Relaxed structures: La2Pd4P3

In La2Pd4P3, every Pd atom was replaced by Ni or Cu. Each began in the structure of La2Pd4P3, and the atoms and the lattice relaxed within its symmetry.

La2Pd4P3 (I-4m2), relaxed in PBEsol (our DFT code):
{"group": "I-4m2", "cell": {"a": 4.151, "c": 19.13}, "sites": [["La", "4e", 0, 0, 0.3712], ["P", "2d", 0, 0.5, 0.75], ["P", "4e", 0, 0, 0.0728], ["Pd", "4e", 0, 0, 0.1971], ["Pd", "4f", 0, 0.5, 0]]}

La2Pd4P3 (I-4m2), relaxed in vdW-DF3-opt2 (Quantum ESPRESSO):
{"group": "I-4m2", "cell": {"a": 4.186, "c": 19.303}, "sites": [["La", "4e", 0, 0, 0.1287], ["P", "2c", 0, 0.5, 0.25], ["P", "4e", 0, 0, 0.4267], ["Pd", "4e", 0, 0, 0.3027], ["Pd", "4f", 0, 0.5, 0.0001]]}

La2Pd4P3 (I-4m2), relaxed in HSE06 (our DFT code):
{"group": "I-4m2", "cell": {"a": 4.186, "c": 19.231}, "sites": [["La", "4e", 0, 0, 0.1296], ["P", "2c", 0, 0.5, 0.25], ["P", "4e", 0, 0, 0.4279], ["Pd", "4e", 0, 0, 0.3029], ["Pd", "4f", 0, 0.5, 0]]}

La2Pd4P3 (I-4m2), relaxed in HISS+SOC (our DFT code):
{"group": "I-4m2", "cell": {"a": 4.181, "c": 19.223}, "sites": [["La", "4e", 0, 0, 0.1302], ["P", "2c", 0, 0.5, 0.25], ["P", "4e", 0, 0, 0.4284], ["Pd", "4e", 0, 0, 0.3032], ["Pd", "4f", 0, 0.5, 0.5]]}

La2Ni4P3 (I-4m2), relaxed in HSE06 (our DFT code):
{"group": "I-4m2", "cell": {"a": 3.977, "c": 18.433}, "sites": [["La", "4e", 0, 0, 0.1301], ["Ni", "4e", 0, 0, 0.3037], ["Ni", "4f", 0, 0.5, 0.5005], ["P", "2c", 0, 0.5, 0.25], ["P", "4e", 0, 0, 0.4301]]}

La2Ni4P3 (I-4m2), relaxed in HISS+SOC (our DFT code):
{"group": "I-4m2", "cell": {"a": 3.967, "c": 18.419}, "sites": [["La", "4e", 0, 0, 0.3692], ["Ni", "4e", 0, 0, 0.1959], ["Ni", "4f", 0, 0.5, 0.0005], ["P", "2d", 0, 0.5, 0.75], ["P", "4e", 0, 0, 0.069]]}

La2Cu4P3 (I-4m2), relaxed in vdW-DF3-opt2 (Quantum ESPRESSO):
{"group": "I-4m2", "cell": {"a": 4.027, "c": 19.542}, "sites": [["Cu", "4e", 0, 0, 0.1991], ["Cu", "4f", 0, 0.5, 0.5024], ["La", "4e", 0, 0, 0.3691], ["P", "2d", 0, 0.5, 0.75], ["P", "4e", 0, 0, 0.0791]]}

La2Cu4P3 (I-4m2), relaxed in HSE06 (our DFT code):
{"group": "I-4m2", "cell": {"a": 4.059, "c": 19.834}, "sites": [["Cu", "4e", 0, 0, 0.2999], ["Cu", "4f", 0, 0.5, 0.0035], ["La", "4e", 0, 0, 0.1312], ["P", "2c", 0, 0.5, 0.25], ["P", "4e", 0, 0, 0.4191]]}

La2Cu4P3 (I-4m2), relaxed in HISS+SOC (our DFT code):
{"group": "I-4m2", "cell": {"a": 4.057, "c": 19.855}, "sites": [["Cu", "4e", 0, 0, 0.2999], ["Cu", "4f", 0, 0.5, 0.0039], ["La", "4e", 0, 0, 0.1314], ["P", "2c", 0, 0.5, 0.25], ["P", "4e", 0, 0, 0.4188]]}

La2Cu4P3 (I-4m2), held on the lattice of La2Pd4P3, relaxed in PBEsol (our DFT code):
{"group": "I-4m2", "cell": {"a": 4.151, "c": 19.129}, "sites": [["Cu", "4e", 0, 0, 0.2998], ["Cu", "4f", 0, 0.5, 0.0035], ["La", "4e", 0, 0, 0.1307], ["P", "2c", 0, 0.5, 0.25], ["P", "4e", 0, 0, 0.4205]]}

La2Cu4P3 (I-4m2), held on the lattice of La2Pd4P3, relaxed in r2SCAN (our DFT code):
{"group": "I-4m2", "cell": {"a": 4.191, "c": 19.374}, "sites": [["Cu", "4e", 0, 0, 0.2995], ["Cu", "4f", 0, 0.5, 0.0056], ["La", "4e", 0, 0, 0.1306], ["P", "2c", 0, 0.5, 0.25], ["P", "4e", 0, 0, 0.4188]]}

La2Cu4P3 (I-4m2), held on the lattice of La2Pd4P3, relaxed in HSE06 (our DFT code):
{"group": "I-4m2", "cell": {"a": 4.186, "c": 19.231}, "sites": [["Cu", "4e", 0, 0, 0.2984], ["Cu", "4f", 0, 0.5, 0.0052], ["La", "4e", 0, 0, 0.1313], ["P", "2c", 0, 0.5, 0.25], ["P", "4e", 0, 0, 0.4184]]}

La2Cu4P3 (I-4m2), held on the lattice of La2Pd4P3, relaxed in HISS+SOC (our DFT code):
{"group": "I-4m2", "cell": {"a": 4.181, "c": 19.223}, "sites": [["Cu", "4e", 0, 0, 0.2984], ["Cu", "4f", 0, 0.5, 0.0057], ["La", "4e", 0, 0, 0.1315], ["P", "2c", 0, 0.5, 0.25], ["P", "4e", 0, 0, 0.4182]]}
